Li12Bi3Sb (Imm2)

Li12Bi3Sb was built from Fr3Bi (P63/mmc; itself a constructed crystal) by replacing Fr by Li, then replacing 25% of the Bi by Sb in an ordered pattern.

Structure relaxed by PBEsol in the program VASP. Also run on that structure: the hybrid HSE06 (VASP). Relaxed separately: the machine-learned potential SevenNet-l3i5 and r2SCAN (VASP).

Computing times, on virtual CPUs of a shared Intel Xeon server
Method | k-points | One run
PBEsol (VASP) | 7×7×7 | 2.9 min on 8 CPUs
r2SCAN (VASP) | 7×7×7 | 2.1 min on 16 CPUs
HSE06 (VASP) | 4×4×4 | 43 min on 16 CPUs
SevenNet-l3i5 | n/a | 1.1 s on 1 CPU
One run is the wall time to compute the 16-atom cell from scratch, at fixed geometry with those k-points, plus any analysis of its bands, orbitals and charges, which differs between methods. Semilocal runs correct the energies, forces and stresses of HSE06 (VASP) for a coarse k-mesh, and a single run's time leaves them out.

Spin-orbit coupling is left out of the properties listed below, though the crystal holds Bi and Sb. The HSE06 k-mesh is coarse, which can put its gap about 0.05 eV off.

Orthorhombic, Imm2 (No. 44), with a = 4.717 Å, b = 16.770 Å, c = 8.169 Å
Sb 2b (1/2, 0, 0.166)
Bi 2a (0, 0, 0.667), 4d (0, 0.2496, 0.333)
Li 2b (1/2, 0, 0.497), 2a (0, 0, 0.003), 4d (0, 0.2504, 0), 4d (0, 0.3329, 0.667), 4d (0, 0.1692, 0.666), 4d (0, 0.0803, 0.331), 4d (0, 0.4193, 0.336)

Band gap (eV): PBEsol gives 0.34, HSE06 gives 0.81, r2SCAN gives 0.74
Formation energy (eV/atom): PBEsol gives −0.573, SevenNet-l3i5 gives −0.546
Volume per atom (Å³): PBEsol gives 20.19, SevenNet-l3i5 gives 20.94, r2SCAN gives 20.53
Harmonic-mean electron mass (m_e): PBEsol gives 0.272
Harmonic-mean hole mass (m_e): PBEsol gives 0.28

In PBEsol the gap is indirect; the valence edge is mainly Bi p; the conduction edge is mainly Li p and Bi d.

At 0 K, SevenNet-l3i5 finds it unstable, with imaginary vibration at the zone centre (down to 36i cm⁻¹).